Computed properties of Cs2ZrF4I2 (P4/mmm)

This crystal was built from Cs2ZrF4Br2 (P4/mmm; itself a randomly generated crystal) by replacing Br by I.

Method
Structure relaxed by PBE in a DFT program. Relaxed separately: the machine-learned potential PET-MAD-S 1.6 and r2SCAN.

Computing times, on virtual CPUs of a shared Intel Xeon (Granite Rapids) server
Method | k-points | One run
PBE | 7×7×3 | 70 s on 1 CPU
r2SCAN | 7×7×3 | 40 s on 1 CPU
PET-MAD-S 1.6 | n/a | under 1 s on 1 CPU
One run is the wall time to compute the 9-atom cell from scratch, at fixed geometry with those k-points, plus any analysis of its bands, orbitals and charges, which differs between methods.

A machine-learned potential finds that this structure, once disturbed, distorts and gains at least 64 meV per atom. The density of states is a broadened average over interpolated bands, and can be 20% or more from the value at the Fermi level itself. The formation energy's elemental references include the I2 molecule.

Structure
The crystal is tetragonal (P4/mmm). Its primitive cell in fractional coordinates:
a, b, c = 4.708, 4.708, 11.881 Å; α, β, γ = 90°, 90°, 90°
F 0 0.5 0.5
F 0 0 0.3323
F 0 0 0.6677
F 0.5 0 0.5
I 0.5 0 0
I 0 0.5 0
Zr 0 0 0.5
Cs 0.5 0.5 0.2443
Cs 0.5 0.5 0.7557

Stability
At 0 K, PBE finds it unstable, with imaginary vibration at the zone centre (down to 98i cm⁻¹).

Properties
Method | Formation energy (eV/atom) | Volume per atom (Å³) | Density of states at E_F (states/eV per atom) | Highest phonon at Γ (cm⁻¹)
PBE | −2.334 | 29.26 | 0.51 | 536
PET-MAD-S 1.6 | −2.576 | 26.92 | n/a | 552
r2SCAN | −2.539 | 27.39 | 0.49 | n/a

It has no band gap in PBE, and the states at the Fermi level are mainly Zr d and I p.